Relaxed crystal structures

Sc2FeCu (Fm-3m), relaxed in r2SCAN:
{"group": "Fm-3m", "cell": {"a": 6.407}, "sites": [["Sc", "8c", 0.25, 0.25, 0.25], ["Fe", "4a", 0, 0, 0], ["Cu", "4b", 0.5, 0.5, 0.5]]}

FeAl2Si (P42/mnm), relaxed in r2SCAN:
{"group": "P4_2/mnm", "cell": {"a": 5.88, "c": 6.847}, "sites": [["Fe", "4f", 0.3403, 0.3403, 0], ["Si", "4c", 0, 0.5, 0], ["Al", "8j", 0.1643, 0.1643, 0.2691]]}

FeNiB2 (P21/m), relaxed in r2SCAN:
{"group": "P2_1/m", "cell": {"a": 5.388, "b": 2.963, "c": 3.963, "beta": 89.75}, "sites": [["Fe", "2e", 0.1768, 0.25, 0.1265], ["Ni", "2e", 0.6752, 0.25, 0.3803], ["B", "2e", 0.0327, 0.25, 0.618], ["B", "2e", 0.5353, 0.25, 0.8858]]}

LiFeSi2 (Fm-3m), relaxed in r2SCAN:
{"group": "Fm-3m", "cell": {"a": 5.551}, "sites": [["Si", "8c", 0.25, 0.25, 0.25], ["Fe", "4a", 0, 0, 0], ["Li", "4b", 0.5, 0.5, 0.5]]}

FeCoSi2 (R3), relaxed in r2SCAN:
{"group": "R3", "cell": {"a": 6.23, "c": 15.28}, "sites": [["Fe", "3a", 0, 0, 0.07], ["Co", "3a", 0, 0, 0.5647], ["Co", "9b", 0.9245, 0.3558, 0.1413], ["Fe", "9b", 0.9272, 0.3496, 0.6411], ["Si", "3a", 0, 0, 0.4168], ["Si", "3a", 0, 0, 0.921], ["Si", "9b", 0.7324, 0.9575, 0.1909], ["Si", "9b", 0.7242, 0.9551, 0.6903]]}
